Relaxed structures: Pm-3n V3Sn(100) on Pnma GeS(001)

3 cells of V3Sn(100) on 2 of GeS(001), with [011] along [010]; the film is strained by +3.4% and +0.6% in the plane and −1.5% along its normal. The learned potential PET-MAD placed the film on the substrate, for up to three pairs of terminations. DFT then relaxed up to 6 Å on each side of the interface, with the rest of the substrate held and the rest of the film rigid, and the same atoms of each slab alone.

The interface (40 Ge, 40 S, 15 Sn and 45 V atoms), relaxed in r2SCAN+rVV10:
140
Lattice="-7.2042 0 0 -3.6021 -10.5188 0 0 0 48" pbc="T T F"
Ge -8.098 -10.05 6.966
Ge -4.496 -10.05 6.966
S -9.899 -9.042 8.236
S -6.296 -9.042 8.236
S -4.5 -1.595 8.25
S -0.897 -1.595 8.25
Ge -6.305 -6.6 8.725
Ge -2.703 -6.6 8.725
Ge -6.301 -1.268 9.845
Ge -2.699 -1.268 9.845
S -8.106 -6.887 10.303
S -4.504 -6.887 10.303
S -6.302 -3.631 10.428
S -2.7 -3.631 10.428
Ge -8.098 -9.257 11.032
Ge -4.496 -9.257 11.032
Ge -8.101 -3.939 12.02
Ge -4.499 -3.939 12.02
S -9.898 -8.911 12.619
S -6.296 -8.911 12.619
S -4.503 -1.595 12.728
S -0.9 -1.595 12.728
Ge -6.304 -6.559 13.276
Ge -2.702 -6.559 13.276
Ge -6.304 -1.299 14.323
Ge -2.702 -1.299 14.323
S -8.105 -6.854 14.872
S -4.503 -6.854 14.872
S -6.304 -3.664 14.932
S -2.702 -3.664 14.932
Ge -8.105 -9.219 15.481
Ge -4.503 -9.219 15.481
Ge -8.105 -3.96 16.528
Ge -4.503 -3.96 16.528
S -9.906 -8.924 17.076
S -6.304 -8.924 17.076
S -4.503 -1.595 17.137
S -0.9 -1.595 17.137
Ge -6.304 -6.559 17.686
Ge -2.702 -6.559 17.686
Ge -6.304 -1.299 18.732
Ge -2.702 -1.299 18.732
S -8.105 -6.854 19.281
S -4.503 -6.854 19.281
S -6.304 -3.664 19.342
S -2.702 -3.664 19.342
Ge -8.105 -9.219 19.89
Ge -4.503 -9.219 19.89
Ge -8.105 -3.96 20.937
Ge -4.503 -3.96 20.937
S -9.906 -8.924 21.486
S -6.304 -8.924 21.486
S -4.503 -1.595 21.546
S -0.9 -1.595 21.546
Ge -6.304 -6.559 22.095
Ge -2.702 -6.559 22.095
Ge -6.304 -1.299 23.142
Ge -2.702 -1.299 23.142
S -8.108 -6.908 23.674
S -4.495 -6.837 23.705
S -6.296 -3.678 23.709
S -2.704 -3.726 23.681
Ge -8.05 -9.279 24.343
Ge -4.491 -9.224 24.422
Ge -4.441 -4.594 25.067
Ge -8.088 -3.94 25.316
S -9.88 -9.04 25.941
S -6.3 -8.857 25.914
S -0.85 -1.671 25.938
Ge -2.354 -6.763 26.468
S -4.286 -1.229 27.046
Ge -7.359 -7.486 27.546
S -6.29 -5.412 27.733
Ge -2.208 -1.772 27.76
S -2.868 -4.022 27.858
Ge -5.314 -0.246 28.859
Ge -2.762 -6.864 29.028
Ge -8.21 -4.874 28.963
S -5.841 -9.832 29.297
S -6.245 -2.83 29.301
V -4.578 -4.577 29.668
V -7.742 -8.613 29.839
V -0.713 -1.014 29.795
Sn -6.29 -6.388 31.036
Sn -2.684 -2.825 30.993
V -3.579 -0.172 31.138
V -8.99 -5.531 31.217
V -7.251 -3.742 31.191
V -5.322 -1.983 31.223
Sn -9.865 -9.793 31.268
V -5.27 -8.978 31.307
V -3.639 -7.159 31.269
V -4.399 -4.691 32.169
V -0.756 -1.212 32.216
V -7.936 -8.185 32.342
V -1.659 -3.824 33.435
V -5.291 -7.355 33.485
V -5.206 -0.358 33.544
Sn -6.178 -10.011 33.605
Sn -2.597 -6.446 33.627
V -7.128 -5.573 33.617
Sn -6.189 -2.962 33.587
V -3.517 -2.112 33.588
V -3.55 -9.064 33.705
V -7.971 -8.22 34.785
V -4.403 -4.678 34.802
V -0.768 -1.203 34.817
Sn -9.709 -10.048 35.995
V -5.163 -9.164 35.995
V -3.449 -7.423 35.993
Sn -6.107 -6.542 35.995
V -8.766 -5.658 35.995
V -7.051 -3.916 35.993
Sn -2.505 -3.036 35.995
V -5.163 -2.152 35.995
V -3.449 -0.41 35.993
V -7.909 -8.292 37.248
V -4.307 -4.786 37.248
V -0.705 -1.28 37.248
Sn -6.111 -10.05 38.373
V -3.414 -9.202 38.445
V -5.201 -7.389 38.449
Sn -2.508 -6.544 38.373
V -7.016 -5.696 38.445
V -1.599 -3.883 38.449
Sn -6.111 -3.038 38.373
V -3.414 -2.189 38.445
V -5.201 -0.377 38.449
V -7.914 -8.296 39.62
V -4.312 -4.789 39.62
V -0.71 -1.283 39.62
V -5.012 -9.045 40.606
V -3.615 -7.538 40.608
V -8.614 -5.538 40.606
V -7.217 -4.032 40.608
V -5.012 -2.032 40.606
V -3.615 -0.526 40.608
Sn -9.718 -10.044 41.094
Sn -6.115 -6.538 41.094
Sn -2.513 -3.032 41.094

The strained slab of Pm-3n V3Sn(100) alone (15 Sn and 45 V atoms), relaxed in r2SCAN+rVV10:
60
Lattice="-7.2042 0 0 -3.6021 -10.5188 0 0 0 24" pbc="T T F"
V -7.234 -9.1 6.454
V -1.543 -0.474 6.454
V -4.392 -4.786 6.56
Sn -9.792 -10.048 7.242
Sn -6.325 -6.57 7.25
Sn -2.454 -3.006 7.248
V -3.498 -7.224 7.602
V -5.28 -2.352 7.604
V -9.021 -5.652 7.667
V -6.968 -3.924 7.668
V -5.215 -9.093 7.774
V -3.563 -0.483 7.774
V -8.007 -8.329 8.626
V -0.77 -1.248 8.625
V -4.389 -4.789 8.665
V -3.52 -9.211 9.908
V -5.254 -7.408 9.884
V -7.134 -5.638 9.896
V -1.643 -3.943 9.893
V -3.525 -2.171 9.885
V -5.256 -0.369 9.907
Sn -2.581 -6.572 10.036
Sn -6.197 -3.008 10.035
Sn -6.19 -10.049 10.056
V -7.992 -8.319 11.175
V -4.391 -4.791 11.212
V -0.788 -1.263 11.175
Sn -9.791 -10.053 12.38
V -5.246 -9.169 12.38
V -3.531 -7.427 12.378
Sn -6.189 -6.547 12.38
V -8.848 -5.663 12.38
V -7.133 -3.921 12.378
Sn -2.587 -3.041 12.38
V -5.246 -2.157 12.38
V -3.531 -0.415 12.378
V -7.991 -8.297 13.633
V -4.389 -4.791 13.633
V -0.787 -1.284 13.633
Sn -6.193 -10.055 14.757
V -3.497 -9.207 14.829
V -5.283 -7.394 14.834
Sn -2.591 -6.549 14.757
V -7.099 -5.701 14.829
V -1.681 -3.888 14.834
Sn -6.193 -3.042 14.757
V -3.497 -2.194 14.829
V -5.283 -0.382 14.834
V -7.996 -8.3 16.005
V -4.394 -4.794 16.005
V -0.792 -1.288 16.005
V -5.094 -9.049 16.991
V -3.697 -7.543 16.992
V -8.696 -5.543 16.991
V -7.299 -4.037 16.992
V -5.094 -2.037 16.991
V -3.697 -0.53 16.992
Sn -9.8 -10.049 17.479
Sn -6.198 -6.543 17.479
Sn -2.596 -3.037 17.479

The interface (40 Ge, 40 S, 15 Sn and 45 V atoms), relaxed in r2SCAN+rVV10:
140
Lattice="-7.2042 0 0 -3.6021 -10.5188 0 0 0 48" pbc="T T F"
Ge -8.098 -10.05 6.716
Ge -4.496 -10.05 6.716
S -9.899 -9.042 7.986
S -6.296 -9.042 7.986
S -4.5 -1.595 8
S -0.897 -1.595 8
Ge -6.305 -6.6 8.474
Ge -2.703 -6.6 8.474
Ge -6.301 -1.268 9.595
Ge -2.699 -1.268 9.595
S -8.106 -6.887 10.052
S -4.504 -6.887 10.052
S -6.302 -3.631 10.178
S -2.7 -3.631 10.178
Ge -8.098 -9.257 10.782
Ge -4.496 -9.257 10.782
Ge -8.101 -3.939 11.77
Ge -4.499 -3.939 11.77
S -9.898 -8.911 12.369
S -6.296 -8.911 12.369
S -4.503 -1.595 12.477
S -0.9 -1.595 12.477
Ge -6.304 -6.559 13.026
Ge -2.702 -6.559 13.026
Ge -6.304 -1.299 14.072
Ge -2.702 -1.299 14.072
S -8.105 -6.854 14.621
S -4.503 -6.854 14.621
S -6.304 -3.664 14.682
S -2.702 -3.664 14.682
Ge -8.105 -9.219 15.231
Ge -4.503 -9.219 15.231
Ge -8.105 -3.96 16.277
Ge -4.503 -3.96 16.277
S -9.906 -8.924 16.826
S -6.304 -8.924 16.826
S -4.503 -1.595 16.887
S -0.9 -1.595 16.887
Ge -6.304 -6.559 17.435
Ge -2.702 -6.559 17.435
Ge -6.304 -1.299 18.482
Ge -2.702 -1.299 18.482
S -8.105 -6.854 19.03
S -4.503 -6.854 19.03
S -6.304 -3.664 19.091
S -2.702 -3.664 19.091
Ge -8.105 -9.219 19.64
Ge -4.503 -9.219 19.64
Ge -8.105 -3.96 20.686
Ge -4.503 -3.96 20.686
S -9.906 -8.924 21.235
S -6.304 -8.924 21.235
S -4.503 -1.595 21.296
S -0.9 -1.595 21.296
Ge -6.304 -6.559 21.845
Ge -2.702 -6.559 21.845
Ge -6.304 -1.299 22.891
Ge -2.702 -1.299 22.891
S -2.69 -3.638 23.417
S -4.502 -6.856 23.451
S -8.101 -6.823 23.461
S -6.303 -3.699 23.575
Ge -4.402 -9.201 24.081
Ge -8.189 -9.113 24.12
Ge -8.149 -3.947 25.145
Ge -4.416 -3.929 25.072
S -6.295 -8.948 25.615
S -4.503 -1.548 25.617
S -0.853 -1.544 25.587
S -9.968 -8.833 25.829
Ge -6.095 -6.601 26.59
Ge -2.629 -0.634 26.954
Ge -6.269 -1.453 27.263
Ge -3.866 -7.564 27.505
S -6.178 -3.83 27.546
S -7.176 -7.488 28.572
S -4.683 -9.364 28.71
Ge -2.501 -6.5 29.267
Ge -7.083 -4.073 29.553
S -4.062 -1.133 29.559
V -5.903 -8.252 30.541
Sn -1.345 -1.988 30.527
Sn -8.629 -9.025 30.633
Sn -4.844 -5.576 30.614
V -7.517 -6.355 30.651
V -3.984 -9.951 30.771
V -2.207 -4.606 30.751
V -5.949 -1.162 30.843
V -3.952 -2.963 30.87
V -3.114 -0.17 31.668
V -3.056 -7.255 31.884
V -6.585 -3.703 31.955
V -7.55 -8.107 32.988
V -3.908 -4.607 33.011
V -2.2 -2.859 33.048
V -7.515 -1.118 32.991
V -9.436 -9.849 33.111
Sn -4.908 -8.976 33.073
V -5.809 -6.351 33.072
Sn -8.452 -5.487 33.097
Sn -4.835 -1.936 33.154
V -3.064 -7.24 34.265
V -6.652 -3.729 34.31
V -3.056 -0.21 34.268
V -3.886 -9.832 35.498
Sn -8.431 -8.952 35.497
V -5.773 -8.068 35.497
V -7.488 -6.326 35.498
Sn -4.828 -5.446 35.497
V -2.171 -4.562 35.497
V -3.886 -2.82 35.498
Sn -1.226 -1.94 35.497
V -5.773 -1.055 35.497
V -3.029 -7.2 36.686
V -6.631 -3.693 36.686
V -3.029 -0.187 36.686
Sn -4.834 -8.947 37.839
Sn -8.436 -5.441 37.839
Sn -4.834 -1.935 37.839
V -9.384 -9.836 37.944
V -7.49 -8.056 37.95
V -5.782 -6.33 37.944
V -3.888 -4.55 37.95
V -2.18 -2.824 37.944
V -7.49 -1.044 37.95
V -3.027 -7.194 39.199
V -6.629 -3.688 39.199
V -3.027 -0.181 39.199
V -3.976 -9.758 40.225
V -5.695 -8.155 40.233
V -7.579 -6.252 40.225
V -2.093 -4.649 40.233
V -3.976 -2.746 40.225
V -5.695 -1.143 40.233
Sn -8.439 -8.956 40.473
Sn -4.837 -5.45 40.473
Sn -1.235 -1.944 40.473
V -3.005 -7.17 41.28
V -6.607 -3.664 41.28
V -3.005 -0.158 41.28

The strained slab of Pm-3n V3Sn(100) alone (15 Sn and 45 V atoms), relaxed in r2SCAN+rVV10:
60
Lattice="-7.2042 0 0 -3.6021 -10.5188 0 0 0 24" pbc="T T F"
Sn -8.487 -9.005 6.524
Sn -4.88 -5.497 6.521
Sn -1.278 -2 6.522
V -3.783 -10.028 7.045
V -7.389 -6.511 7.04
V -2.368 -4.494 7.042
V -3.777 -3.011 7.049
V -5.979 -0.981 7.039
V -5.985 -7.984 7.05
V -3.09 -7.253 7.968
V -6.691 -3.758 7.968
V -3.087 -0.247 7.967
V -9.421 -9.847 9.153
V -7.551 -8.185 9.158
V -5.816 -6.337 9.15
V -3.95 -4.677 9.154
V -2.217 -2.831 9.152
V -7.553 -1.17 9.157
Sn -4.885 -9.016 9.279
Sn -8.486 -5.509 9.283
Sn -4.889 -2.004 9.279
V -3.086 -7.261 10.407
V -6.687 -3.754 10.409
V -3.086 -0.251 10.404
Sn -8.488 -9.016 11.649
V -5.83 -8.131 11.65
Sn -4.885 -5.509 11.649
V -2.228 -4.625 11.65
Sn -1.283 -2.003 11.649
V -5.83 -1.119 11.65
V -3.943 -9.896 11.65
V -7.545 -6.389 11.65
V -3.943 -2.883 11.65
V -3.086 -7.263 12.838
V -6.688 -3.757 12.838
V -3.086 -0.251 12.838
Sn -4.891 -9.011 13.991
Sn -8.493 -5.505 13.991
Sn -4.891 -1.998 13.991
V -9.441 -9.9 14.096
V -7.547 -8.12 14.102
V -5.839 -6.393 14.096
V -3.945 -4.614 14.102
V -2.237 -2.887 14.096
V -7.547 -1.107 14.102
V -3.084 -7.257 15.352
V -6.686 -3.751 15.352
V -3.084 -0.245 15.352
V -4.033 -9.822 16.377
V -5.752 -8.219 16.385
V -7.635 -6.315 16.377
V -2.15 -4.713 16.385
V -4.033 -2.809 16.377
V -5.752 -1.206 16.385
Sn -8.496 -9.02 16.625
Sn -4.894 -5.513 16.625
Sn -1.292 -2.007 16.625
V -3.062 -7.234 17.433
V -6.664 -3.728 17.433
V -3.062 -0.221 17.433
